Relaxed point defects in Zr3O3N2 (Cmcm)

Each is one defect in a periodic cell, named by the atoms that it adds and removes. Nearby atoms may have rearranged, and its site needn't be the most stable one. Unless it was free, the lattice is the bulk crystal's, which may come from another functional.

One interstitial Zn atom (N40O60ZnZr60, charge +2), relaxed in r2SCAN:
161
Lattice="8.0963 10.6429 0 -8.0963 0 -10.6465 -4.0481 10.6429 10.6465" pbc="T T T"
N -2.026 8.491 -9.806
O 0.016 11.102 -9.413
Zr -8.086 2.025 -7.98
O -6.073 2.703 -7.977
Zr -2.04 7.348 -7.982
O -4.053 8.016 -7.985
O -0.016 8.028 -7.977
O -6.076 5.789 -6.551
O -2.026 5.787 -6.554
O -4.036 11.106 -6.551
O -0.007 11.117 -6.543
N -8.091 3.181 -6.154
N -4.054 3.177 -6.158
N -6.073 8.502 -6.161
N -2.032 8.501 -6.161
Zr -6.072 3.802 -5.942
Zr -2.035 3.799 -5.944
Zr -4.051 9.118 -5.937
Zr -0.029 9.135 -5.926
Zr -2.012 14.446 -5.944
Zr -4.042 1.529 -4.701
Zr -6.072 6.849 -4.714
Zr -2.025 6.844 -4.705
Zr -4.05 12.168 -4.705
Zr 0.001 12.179 -4.702
N -2.021 2.145 -4.484
N -8.094 7.477 -4.476
N -4.051 7.462 -4.482
N -0.001 7.473 -4.484
N -2.026 12.794 -4.472
N 2.025 12.791 -4.468
O -6.082 4.862 -4.079
O -2.028 4.859 -4.094
O -4.051 10.18 -4.089
O -0.02 10.19 -4.086
O 4.049 10.181 -4.085
O -2.009 15.506 -4.08
O -4.037 2.622 -2.654
Zr -2.009 3.301 -2.668
O 2.023 7.948 -2.669
O -2.017 7.951 -2.663
Zr -8.095 8.62 -2.666
Zr -4.03 8.609 -2.67
Zr 0.002 8.623 -2.67
Zr 4.046 8.606 -2.661
O -4.059 13.258 -2.659
Zr -6.085 13.939 -2.669
Zr -2.041 13.944 -2.681
Zr 2.043 13.944 -2.682
O -10.121 7.945 -2.643
O -6.069 7.943 -2.642
O -0.001 13.303 -2.636
O -5.938 4.861 -1.2
O -1.98 4.863 -1.231
O 2.02 4.866 -1.237
O -8.104 10.159 -1.22
O -4.053 10.166 -1.237
O 0.007 10.219 -1.245
O 4.061 10.169 -1.238
O -6.108 15.494 -1.237
O -2.158 15.503 -1.201
N -6.097 12.773 -0.856
N -1.999 2.14 -0.85
N -8.095 7.433 -0.845
N -4.034 7.459 -0.838
N 0.005 7.501 -0.836
N 4.043 7.463 -0.84
N -2.039 12.777 -0.826
N 2.041 12.778 -0.825
N -4.058 18.101 -0.842
Zr -6.057 6.875 -0.669
Zr -2.039 17.518 -0.668
Zr 0.018 1.517 -0.619
Zr -2.005 6.854 -0.617
Zr 2.021 6.854 -0.614
Zr -4.109 12.134 -0.638
Zr 4.113 12.137 -0.638
Zr -8.116 12.152 -0.619
Zr 0.002 12.171 -0.642
Zr -6.085 17.484 -0.616
Zr -1.976 3.805 0.612
Zr 2.025 3.803 0.611
Zr -8.098 9.105 0.624
Zr -4.036 9.111 0.616
Zr 0.007 9.141 0.616
Zr 4.05 9.113 0.622
Zr -6.118 14.437 0.611
Zr -2.159 14.351 0.559
Zr 2.162 14.351 0.558
Zr -4.062 19.76 0.615
N 0.016 3.171 0.84
N -6.066 8.469 0.833
N -2.014 8.514 0.842
N 2.022 8.514 0.843
N -8.111 13.804 0.838
N -4.109 13.797 0.831
N 4.112 13.804 0.834
N -2.032 19.112 0.833
N 0.001 13.968 0.871
O -2.008 5.794 1.234
O 2.018 5.792 1.23
O -8.11 11.089 1.235
O -4.092 11.098 1.22
O 4.094 11.104 1.221
O 0.002 11.167 1.2
O -6.078 16.422 1.232
O -1.789 16.406 1.279
O 1.795 16.406 1.28
Zn 0.004 15.854 1.528
O -2.047 13.315 2.633
O 2.05 13.315 2.636
Zr -6.037 7.421 2.716
Zr -2.001 7.361 2.661
Zr 2.022 7.356 2.659
O -4.029 8.028 2.668
O 0.005 8.042 2.661
Zr -8.108 12.664 2.668
Zr -4.078 12.652 2.673
Zr 0.001 12.679 2.682
Zr 4.081 12.653 2.672
O -6.091 13.334 2.666
O 6.091 13.345 2.671
Zr -2.059 18.065 2.716
O 0.001 18.65 2.67
O -2.016 5.793 4.097
O -8.098 11.109 4.099
O -4.05 11.109 4.096
O 0 11.122 4.084
O 2.007 16.448 4.071
O -2.004 16.45 4.069
N 0.001 13.857 4.448
N -6.063 8.529 4.495
N -2.013 8.506 4.489
N -4.056 13.825 4.473
N 4.06 13.823 4.479
N -2.031 19.176 4.493
Zr -4.021 9.13 4.726
Zr 0.008 9.127 4.711
Zr -2.046 14.445 4.701
Zr 2.047 14.442 4.7
Zr 0 19.776 4.725
Zr -2.019 6.851 5.936
Zr -4.048 12.177 5.945
Zr -0.003 12.18 5.936
Zr -2.027 17.495 5.951
Zr 2.025 17.492 5.952
N -2.02 12.804 6.144
N 2.021 12.798 6.145
N 0 18.106 6.156
N 4.053 18.111 6.164
O -2.045 15.51 6.537
O 2.046 15.505 6.539
O -4.027 10.186 6.564
O 0.004 10.196 6.56
O -4.039 13.271 7.974
O -0.005 13.27 7.969
Zr -2.024 13.947 7.98
O 2.021 18.583 7.979
Zr 4.034 19.26 7.986
O -4.054 10.172 9.418
N -2.022 12.79 9.793

One interstitial Zn atom (N40O60ZnZr60, charge +1, atomic moments summing to 0.6 μB), loosely relaxed in r2SCAN:
161
Lattice="8.0963 10.6429 0 -8.0963 0 -10.6465 -4.0481 10.6429 10.6465" pbc="T T T"
N -2.016 8.508 -9.801
O 0.018 11.113 -9.412
Zr -8.09 2.036 -7.983
O -6.074 2.714 -7.981
Zr -2.017 7.361 -7.98
O -4.048 8.024 -7.984
O 0.012 8.028 -7.977
O -6.08 5.803 -6.554
O -4.04 11.113 -6.554
O -2.023 5.8 -6.55
O 0.002 11.122 -6.548
N -8.095 3.191 -6.162
N -4.051 3.201 -6.159
N -6.075 8.52 -6.165
N -2.023 8.514 -6.163
Zr -6.074 3.815 -5.944
Zr -2.028 3.812 -5.94
Zr -4.048 9.123 -5.939
Zr -0.007 9.134 -5.932
Zr -2.018 14.453 -5.946
Zr -4.044 1.549 -4.699
Zr -6.074 6.865 -4.713
Zr -2.022 6.86 -4.704
Zr -4.048 12.176 -4.707
Zr 0.001 12.186 -4.706
N -2.022 2.159 -4.48
N -8.097 7.485 -4.483
N -4.049 7.472 -4.483
N -0.006 7.489 -4.468
N -2.024 12.796 -4.483
N 2.023 12.802 -4.481
O -6.087 4.875 -4.09
O -2.022 4.873 -4.09
O -4.048 10.188 -4.091
O -0.007 10.201 -4.088
O 4.048 10.205 -4.069
O -2.012 15.513 -4.092
O -4.04 2.638 -2.654
Zr -2.012 3.309 -2.663
O -10.118 7.959 -2.654
O -6.072 7.957 -2.657
O -2.023 7.967 -2.657
O 2.02 7.969 -2.655
Zr -8.096 8.634 -2.667
Zr -4.043 8.62 -2.666
Zr -0.002 8.642 -2.661
Zr 4.049 8.619 -2.657
O -4.054 13.267 -2.661
Zr -6.077 13.947 -2.666
Zr -2.035 13.944 -2.685
Zr 2.035 13.949 -2.683
O 0 13.303 -2.644
O -5.963 4.865 -1.236
O -1.995 4.875 -1.229
O 2.012 4.88 -1.233
O -8.103 10.193 -1.236
O -4.063 10.177 -1.233
O -0.004 10.231 -1.233
O 4.06 10.182 -1.228
O -6.088 15.509 -1.233
O -2.134 15.506 -1.239
N -8.096 7.467 -0.854
N -2.009 2.15 -0.844
N -4.044 7.469 -0.839
N -0.002 7.51 -0.829
N 4.045 7.473 -0.833
N -6.085 12.79 -0.848
N -2.03 12.791 -0.835
N 2.03 12.793 -0.834
N -4.048 18.113 -0.839
Zr 0.012 1.528 -0.616
Zr -6.074 6.868 -0.647
Zr -2.018 6.867 -0.612
Zr 2.018 6.871 -0.611
Zr -8.108 12.18 -0.62
Zr -4.088 12.152 -0.631
Zr 0 12.189 -0.619
Zr 4.09 12.156 -0.631
Zr -6.073 17.5 -0.613
Zr -2.023 17.51 -0.646
Zr -1.994 3.813 0.614
Zr 2.022 3.819 0.614
Zr -8.099 9.142 0.617
Zr -4.061 9.115 0.622
Zr 4.055 9.122 0.625
Zr -0.004 9.151 0.621
Zr -2.125 14.403 0.561
Zr 2.123 14.403 0.562
Zr -6.1 14.453 0.614
Zr -4.04 19.762 0.623
N 0.009 3.185 0.841
N -6.082 8.481 0.835
N -2.029 8.525 0.847
N 2.019 8.53 0.846
N -8.107 13.835 0.839
N -4.09 13.81 0.832
N 4.091 13.818 0.834
N -2.018 19.125 0.835
N -0.001 13.987 0.891
O -2.018 5.802 1.234
O 2.013 5.807 1.232
O -8.105 11.126 1.228
O -4.084 11.108 1.225
O 4.079 11.115 1.227
O -0.003 11.173 1.218
O -6.067 16.437 1.234
O -1.875 16.41 1.231
O 1.871 16.41 1.231
Zn 0 15.809 1.979
O -2.044 13.327 2.648
O 2.042 13.327 2.649
Zr -6.106 7.401 2.704
Zr -2.03 7.368 2.664
Zr 2.018 7.371 2.661
O -4.062 8.025 2.666
O -0.006 8.047 2.661
Zr -8.104 12.689 2.667
Zr -4.067 12.667 2.671
Zr -0.002 12.699 2.689
Zr 4.066 12.67 2.669
O -6.084 13.349 2.664
O 6.083 13.349 2.665
Zr -1.996 18.046 2.704
O -0.002 18.855 2.678
O -2.019 5.799 4.094
O -8.097 11.137 4.105
O -4.056 11.114 4.095
O -0.004 11.13 4.087
O -2.142 16.458 4.105
O 2.14 16.454 4.105
N -6.076 8.523 4.502
N -2.026 8.517 4.483
N -4.057 13.828 4.48
N 4.058 13.827 4.482
N 0 13.859 4.479
N -2.022 19.17 4.502
Zr -4.044 9.128 4.716
Zr -0.002 9.133 4.707
Zr -2.05 14.458 4.703
Zr 2.048 14.455 4.704
Zr -0.001 19.801 4.734
Zr -2.023 6.863 5.936
Zr -4.05 12.182 5.944
Zr -0.002 12.19 5.942
Zr -2.037 17.507 5.956
Zr 2.034 17.503 5.956
N -2.025 12.808 6.155
N 2.025 12.802 6.154
N -0.001 18.116 6.168
N 4.055 18.122 6.172
O -4.043 10.194 6.56
O -0.001 10.203 6.551
O -2.022 15.516 6.55
O 2.022 15.51 6.552
O -4.042 13.283 7.982
O -0.003 13.285 7.975
Zr -2.025 13.956 7.983
O 2.027 18.601 7.99
Zr 4.046 19.271 7.99
O -4.038 10.185 9.422
N -2.024 12.806 9.801

One interstitial B atom (BN20O30Zr30, charge +3), loosely relaxed in r2SCAN:
81
Lattice="0 -10.6429 0 0 0 10.6465 -10.1203 -5.3215 0" pbc="T T T"
Zr -8.258 -12.241 0.561
Zr -3.882 -12.243 0.56
Zr -10.068 -6.881 0.609
Zr -2.073 -6.881 0.611
Zr -6.073 -6.833 0.596
N -8.065 -7.568 0.809
N -4.078 -7.57 0.807
N -0.069 -7.494 0.836
N -1.952 -2.173 0.837
N -6.071 -12.404 0.937
B -6.07 -10.962 1.178
O -7.309 -10.281 1.241
O -4.837 -10.284 1.242
O -0.026 -10.212 1.211
O -1.994 -4.891 1.212
O -6.07 -4.757 1.166
O -8.111 -13.284 2.618
O -4.03 -2.64 2.618
Zr -0.025 -8.659 2.669
Zr -8.052 -8.583 2.719
Zr -4.09 -8.583 2.722
O -10.085 -7.992 2.657
O -2.057 -7.995 2.654
O -6.07 -7.81 2.659
Zr -6.073 -3.268 2.699
Zr -1.999 -3.337 2.67
O -8.118 -10.175 4.049
O -4.012 -10.178 4.048
O -10.113 -15.514 4.09
O -2.016 -4.871 4.09
O -6.067 -4.807 4.071
N -6.072 -12.756 4.459
N -8.085 -7.453 4.456
N -4.057 -7.453 4.456
N -0.002 -7.48 4.463
N -2.02 -2.159 4.464
Zr -8.121 -12.169 4.689
Zr -4.024 -12.171 4.689
Zr -2.008 -6.854 4.693
Zr -6.072 -6.798 4.688
Zr -0.014 -1.532 4.692
Zr -8.099 -9.111 5.926
Zr -4.045 -9.113 5.926
Zr -0.003 -9.131 5.937
Zr -6.072 -3.752 5.94
Zr -2.021 -3.81 5.938
N -10.118 -8.504 6.148
N -6.072 -8.467 6.137
N -2.028 -8.505 6.148
N -8.099 -13.792 6.166
N -4.046 -3.15 6.168
O -8.092 -11.092 6.547
O -4.064 -11.092 6.547
O -2.011 -5.795 6.543
O -6.078 -5.738 6.526
O -0.026 -0.472 6.543
Zr -6.072 -7.304 7.913
O -10.111 -13.36 7.991
O -6.073 -13.29 7.997
Zr -8.114 -12.641 7.956
Zr -4.028 -12.642 7.956
O -8.098 -8.021 7.967
O -4.049 -8.021 7.967
Zr -1.998 -7.351 7.962
O -2.033 -2.717 7.99
Zr -0.024 -2.027 7.961
O -10.064 -5.811 9.407
O -2.085 -5.811 9.408
O -6.073 -5.726 9.372
O -8.266 -11.078 9.47
O -3.877 -11.079 9.472
N -6.073 -8.421 9.726
N -10.105 -8.53 9.783
N -2.041 -8.53 9.782
N -8.088 -13.788 9.854
Zr -8.056 -9.068 9.893
Zr -4.092 -9.068 9.891
N -4.057 -3.146 9.853
Zr -0.051 -9.165 10.007
Zr -6.073 -3.82 9.957
Zr -1.974 -3.845 10.008

One interstitial B atom (BN20O30Zr30, charge -1), relaxed in r2SCAN:
81
Lattice="0 -10.6429 0 0 0 10.6465 -10.1203 -5.3215 0" pbc="T T T"
Zr -7.984 -12.012 0.554
Zr -4.152 -12.013 0.559
Zr -1.966 -6.826 0.61
Zr -0.055 -1.505 0.606
Zr -6.071 -6.874 0.713
N -10.082 -12.751 0.845
N -8.095 -7.504 0.811
N -4.05 -7.507 0.807
N -2.065 -2.114 0.844
N -6.069 -12.89 0.866
O -10.047 -15.478 1.237
O -2.101 -4.837 1.239
O -8.663 -10.169 1.335
O -3.502 -10.17 1.336
O -6.067 -4.937 1.279
Zr -10.083 -13.889 2.632
Zr -8.174 -8.65 2.632
Zr -3.976 -8.645 2.637
Zr -2.062 -3.248 2.637
O -8.066 -13.251 2.685
O -6.072 -8.023 2.651
O -1.998 -7.875 2.661
Zr -6.072 -3.32 2.693
O -4.074 -2.608 2.688
O -0.027 -2.553 2.664
O -10.108 -15.49 4.08
O -8.046 -10.187 4.101
O -4.082 -10.186 4.103
O -6.07 -4.903 4.124
O -2.025 -4.847 4.08
N -10.113 -12.771 4.488
N -6.072 -12.823 4.501
N -8.101 -7.481 4.485
N -4.043 -7.478 4.486
N -2.03 -2.127 4.49
Zr -8.082 -12.181 4.7
Zr -4.062 -12.182 4.702
Zr -6.073 -6.895 4.717
Zr -2.018 -6.835 4.699
Zr -0.005 -1.513 4.698
Zr -8.113 -9.127 5.935
Zr -4.031 -9.127 5.937
Zr -0.001 -9.119 5.922
Zr -2.023 -3.798 5.924
Zr -6.072 -3.823 5.96
N -8.096 -13.848 6.147
N -4.048 -3.204 6.147
N -10.118 -8.499 6.163
N -6.072 -8.525 6.193
N -2.026 -8.499 6.163
O -8.058 -11.116 6.542
O -4.101 -11.115 6.543
O -2.011 -5.783 6.548
O -0.027 -0.461 6.549
O -6.076 -5.843 6.609
O -2.039 -2.725 7.95
O -10.103 -13.369 7.951
O -6.072 -13.353 7.962
Zr -8.109 -12.68 7.969
Zr -4.032 -12.681 7.97
O -8.118 -8.033 8.024
O -4.026 -8.036 8.028
Zr -6.072 -7.418 7.996
Zr -1.985 -7.342 7.994
Zr -0.036 -2.02 7.992
O -8.467 -11.129 9.316
O -3.66 -11.134 9.318
O -10.106 -5.762 9.412
O -2.033 -5.766 9.412
O -6.071 -5.92 9.481
N -8.042 -13.789 9.805
N -6.071 -8.857 9.834
N -1.916 -8.454 9.804
N -4.102 -3.152 9.797
N -0.11 -3.125 9.808
Zr -8.236 -9.16 10.031
Zr -3.911 -9.165 10.029
Zr -10.051 -14.405 10.053
Zr -6.069 -3.836 10.055
Zr -2.09 -3.765 10.056
B -6.078 -10.115 10.517

One interstitial B atom (BN20O30Zr30, charge -3), loosely relaxed in r2SCAN:
81
Lattice="0 -10.6429 0 0 0 10.6465 -10.1203 -5.3215 0" pbc="T T T"
Zr -8.176 -12.122 0.589
Zr -3.971 -12.129 0.595
Zr -10.079 -6.865 0.604
Zr -2.061 -6.861 0.603
Zr -6.071 -6.823 0.556
N -6.075 -12.577 0.792
N -8.062 -7.485 0.833
N -4.077 -7.489 0.831
N -0.083 -7.505 0.861
N -1.939 -2.181 0.86
O -6.072 -4.826 1.221
O -8.2 -10.165 1.277
O -3.948 -10.163 1.273
O -0.024 -10.197 1.267
O -1.998 -4.873 1.264
O -8.12 -13.25 2.64
Zr -6.075 -3.221 2.557
O -4.023 -2.609 2.643
Zr -8.093 -8.588 2.67
Zr -4.051 -8.588 2.672
Zr -0.01 -8.6 2.677
O -10.101 -7.933 2.694
O -6.07 -7.936 2.681
O -2.04 -7.935 2.696
Zr -2.015 -3.277 2.675
O -6.07 -4.822 4.033
O -10.099 -15.475 4.124
O -8.096 -10.149 4.106
O -4.033 -10.15 4.107
O -2.034 -4.832 4.122
N -10.116 -12.749 4.497
N -6.072 -12.744 4.451
N -8.097 -7.421 4.486
N -4.047 -7.42 4.485
N -2.026 -2.106 4.496
Zr -6.072 -6.796 4.68
Zr -2.018 -6.822 4.733
Zr -0.003 -1.499 4.733
Zr -4.066 -12.151 4.756
Zr -8.078 -12.15 4.756
Zr -6.072 -3.762 5.922
Zr -10.083 -14.392 5.994
Zr -8.088 -9.086 5.95
Zr -4.056 -9.086 5.951
Zr -2.061 -3.749 5.991
N -6.073 -8.466 6.139
N -8.09 -13.754 6.184
N -2.023 -8.482 6.162
N -0.002 -3.159 6.164
N -4.052 -3.112 6.183
O -6.075 -5.767 6.517
O -7.988 -11.057 6.587
O -4.173 -11.057 6.589
O -10.109 -5.761 6.578
O -2.042 -5.76 6.575
O -6.07 -13.61 7.89
O -0.012 -8.053 7.991
O -8.085 -8.02 7.964
O -4.06 -8.016 7.962
Zr -2.004 -7.358 8.01
Zr -6.07 -7.327 7.977
O -2.013 -2.724 7.995
Zr -0.015 -2.038 8.011
Zr -7.979 -12.579 8.17
Zr -4.159 -12.577 8.171
O -8.822 -11.09 9.38
O -3.322 -11.089 9.384
O -10.091 -5.795 9.427
O -6.078 -5.765 9.373
O -2.052 -5.791 9.425
N -8.174 -13.898 9.839
N -10.074 -8.486 9.804
N -6.071 -8.475 9.775
N -2.069 -8.48 9.797
N -3.977 -3.259 9.846
Zr -8.06 -9.229 10.016
Zr -4.082 -9.23 10.021
Zr -1.984 -3.806 10.047
Zr -6.075 -3.707 10.004
B -6.068 -11.84 10.111
Zr -0.046 -9.13 10.05

One interstitial B atom (BN20O30Zr30, charge -2, atomic moments summing to 0.6 μB), loosely relaxed in r2SCAN:
81
Lattice="0 -10.6429 0 0 0 10.6465 -10.1203 -5.3215 0" pbc="T T T"
B -6.072 -9.389 0.528
Zr -8.112 -12.097 0.643
Zr -4.036 -12.089 0.646
Zr -1.992 -6.846 0.605
Zr -0.032 -1.524 0.604
Zr -6.073 -6.851 0.661
N -8.144 -7.397 0.811
N -4.003 -7.404 0.809
N -2.05 -2.174 0.846
N -10.096 -12.821 0.85
N -6.072 -12.777 0.866
O -10.087 -15.507 1.219
O -8.801 -10.219 1.247
O -2.059 -4.863 1.219
O -3.327 -10.215 1.255
O -6.066 -4.853 1.263
Zr -7.988 -8.724 2.487
Zr -4.149 -8.724 2.49
Zr -0.029 -8.627 2.645
O -2.024 -7.936 2.649
Zr -1.998 -3.302 2.644
O -0.001 -2.619 2.65
O -8.093 -13.27 2.675
O -6.07 -7.718 2.739
Zr -6.073 -3.291 2.672
O -4.05 -2.621 2.676
O -10.102 -15.533 4.074
O -7.971 -10.234 4.059
O -4.163 -10.234 4.06
O -6.068 -4.875 4.122
O -2.033 -4.888 4.072
N -6.072 -12.818 4.503
N -8.086 -7.539 4.452
N -4.056 -7.538 4.453
N -0.005 -7.491 4.482
N -2.019 -2.169 4.482
Zr -8.097 -12.204 4.7
Zr -4.048 -12.203 4.7
Zr -10.081 -6.899 4.653
Zr -6.071 -6.881 4.713
Zr -2.062 -6.896 4.653
Zr -8.082 -9.137 5.89
Zr -4.062 -9.138 5.891
Zr -0.004 -9.146 5.919
Zr -2.021 -3.824 5.918
Zr -6.073 -3.845 5.959
N -10.117 -8.538 6.148
N -2.028 -8.538 6.149
N -8.094 -13.862 6.167
N -6.072 -8.532 6.199
N -4.051 -3.218 6.167
O -8.126 -11.135 6.543
O -4.031 -11.135 6.544
O -10.104 -5.815 6.523
O -2.051 -5.814 6.522
O -6.076 -5.826 6.612
O -6.073 -13.354 7.984
O -10.106 -13.347 7.954
Zr -8.093 -12.692 7.977
Zr -4.049 -12.694 7.977
O -8.116 -8.041 7.999
O -4.029 -8.039 8.003
Zr -2.013 -7.361 7.964
O -2.04 -2.707 7.955
Zr -0.008 -2.042 7.963
Zr -6.072 -7.413 8.06
O -8.112 -11.117 9.402
O -4.021 -11.117 9.398
O -6.074 -5.812 9.437
O -2 -5.777 9.386
O -0.028 -0.457 9.386
N -8.082 -13.799 9.819
N -1.949 -8.462 9.784
N -4.067 -3.157 9.818
N -0.075 -3.143 9.785
N -6.071 -8.688 9.871
Zr -10.094 -14.438 10.035
Zr -8.192 -9.151 10.041
Zr -3.952 -9.156 10.039
Zr -2.055 -3.792 10.037
Zr -6.072 -3.786 10.069

One interstitial B atom (BN20O30Zr30, atomic moments summing to 0.6 μB), loosely relaxed in r2SCAN:
81
Lattice="0 -10.6429 0 0 0 10.6465 -10.1203 -5.3215 0" pbc="T T T"
Zr -3.88 -12.249 0.534
Zr -10.05 -6.852 0.599
Zr -2.028 -6.882 0.615
Zr -6.057 -6.828 0.589
Zr -8.15 -11.933 0.695
N -6 -12.47 0.845
N -4.051 -7.58 0.82
N -8.035 -7.48 0.823
N -1.931 -2.174 0.829
N -0.038 -7.475 0.857
O -10.093 -15.51 1.229
B -6.013 -11.002 1.196
O -8.95 -10.059 1.185
O -2.095 -4.883 1.203
O -6.038 -4.771 1.207
O -4.721 -10.329 1.26
Zr -10.11 -13.941 2.645
O -8.073 -13.273 2.649
Zr -8.085 -8.767 2.582
Zr -1.958 -3.329 2.649
O -4.006 -2.628 2.624
Zr -4.097 -8.619 2.703
O -2.043 -8.008 2.668
O -10.09 -7.907 2.66
O -6.073 -7.909 2.65
Zr -6.057 -3.247 2.696
O -10.085 -15.507 4.081
O -8.1 -10.21 4.101
O -3.982 -10.194 4.066
O -1.974 -4.884 4.077
O -6.06 -4.826 4.06
N -8.084 -7.512 4.439
N -4.059 -7.472 4.449
N -10.11 -12.791 4.474
N -6.039 -12.776 4.494
N -1.997 -2.17 4.464
Zr -8.085 -12.183 4.706
Zr -4.001 -12.19 4.694
Zr -10.081 -6.862 4.661
Zr -2.007 -6.87 4.692
Zr -6.108 -6.844 4.66
Zr -10.1 -14.448 5.928
Zr -8.087 -9.12 5.925
Zr -4.044 -9.118 5.928
Zr -6.059 -3.782 5.946
Zr -1.985 -3.812 5.927
N -10.101 -8.505 6.146
N -6.058 -8.483 6.144
N -2.021 -8.514 6.15
N -8.08 -13.824 6.163
N -4.02 -3.184 6.157
O -8.07 -11.112 6.55
O -4.043 -11.108 6.542
O -10.104 -5.782 6.525
O -6.099 -5.769 6.51
O -2.023 -5.804 6.538
Zr -6.09 -7.31 7.946
O -10.101 -13.357 7.98
O -6.047 -13.32 7.976
Zr -8.082 -12.661 8.005
Zr -4.006 -12.681 7.955
O -8.085 -7.994 7.952
O -4.046 -8.032 7.98
Zr -1.989 -7.376 7.98
Zr -10.101 -7.323 7.958
O -1.999 -2.702 7.953
O -8.186 -11.084 9.379
O -3.889 -11.098 9.431
O -10.061 -5.762 9.405
O -1.991 -5.816 9.397
O -6.048 -5.71 9.389
N -6.076 -8.425 9.749
N -10.106 -8.457 9.751
N -2.027 -8.527 9.788
N -3.999 -3.186 9.794
N -8.068 -13.76 9.856
Zr -4.096 -9.087 9.929
Zr -10.081 -14.416 10.045
Zr -8.108 -9.128 10.021
Zr -1.949 -3.839 10.002
Zr -6.084 -3.747 10.042

One interstitial B atom (BN20O30Zr30, charge +2, atomic moments summing to 0.6 μB), loosely relaxed in r2SCAN:
81
Lattice="0 -10.6429 0 0 0 10.6465 -10.1203 -5.3215 0" pbc="T T T"
Zr -3.869 -12.258 0.545
Zr -8.282 -12.109 0.591
Zr -10.07 -6.871 0.6
Zr -2.067 -6.878 0.608
Zr -6.08 -6.836 0.599
N -4.076 -7.568 0.81
N -8.072 -7.537 0.823
N -0.079 -7.504 0.839
N -1.949 -2.176 0.835
N -6.046 -12.397 0.954
B -5.98 -10.964 1.216
O -0.01 -10.207 1.215
O -2.049 -4.887 1.208
O -6.076 -4.751 1.17
O -7.185 -10.26 1.316
O -4.738 -10.295 1.254
O -8.115 -13.255 2.624
O -4.028 -2.647 2.622
Zr -8.082 -8.626 2.68
Zr -4.093 -8.577 2.717
Zr -0.019 -8.649 2.658
O -10.107 -7.964 2.663
O -2.058 -7.991 2.661
O -6.074 -7.828 2.66
Zr -6.082 -3.254 2.691
Zr -1.996 -3.339 2.668
O -10.115 -15.513 4.084
O -8.133 -10.19 4.057
O -4.019 -10.176 4.053
O -2.018 -4.876 4.088
O -6.08 -4.815 4.062
N -8.096 -7.475 4.442
N -6.071 -12.76 4.46
N -4.065 -7.455 4.462
N -0.009 -7.481 4.468
N -2.026 -2.16 4.467
Zr -8.125 -12.175 4.69
Zr -4.026 -12.175 4.688
Zr -2.014 -6.86 4.693
Zr -6.094 -6.814 4.678
Zr -0.01 -1.534 4.681
Zr -8.11 -9.12 5.924
Zr -4.053 -9.113 5.927
Zr -0.003 -9.13 5.933
Zr -6.081 -3.768 5.929
Zr -2.02 -3.81 5.935
N -6.08 -8.476 6.139
N -2.035 -8.51 6.148
N -0.003 -3.185 6.143
N -8.099 -13.807 6.158
N -4.051 -3.161 6.16
O -8.105 -11.1 6.537
O -4.068 -11.098 6.545
O -6.094 -5.751 6.523
O -2.019 -5.796 6.541
O -0.023 -0.469 6.534
Zr -4.032 -12.655 7.949
Zr -6.097 -7.316 7.921
O -10.116 -13.352 7.98
O -6.071 -13.31 7.989
Zr -8.104 -12.652 7.968
O -8.109 -8.03 7.97
O -4.061 -8.024 7.969
Zr -2.002 -7.357 7.962
O -2.038 -2.719 7.977
Zr -0.015 -2.023 7.957
O -8.132 -11.081 9.41
O -10.072 -5.795 9.4
O -2.083 -5.814 9.395
O -6.097 -5.724 9.374
O -3.884 -11.084 9.458
N -6.081 -8.422 9.744
N -2.041 -8.528 9.779
N -4.06 -3.156 9.84
N -0.008 -3.176 9.765
N -8.092 -13.759 9.86
Zr -4.09 -9.067 9.891
Zr -8.094 -9.106 9.959
Zr -0.024 -9.146 10.013
Zr -6.101 -3.812 9.967
Zr -1.969 -3.849 10.002
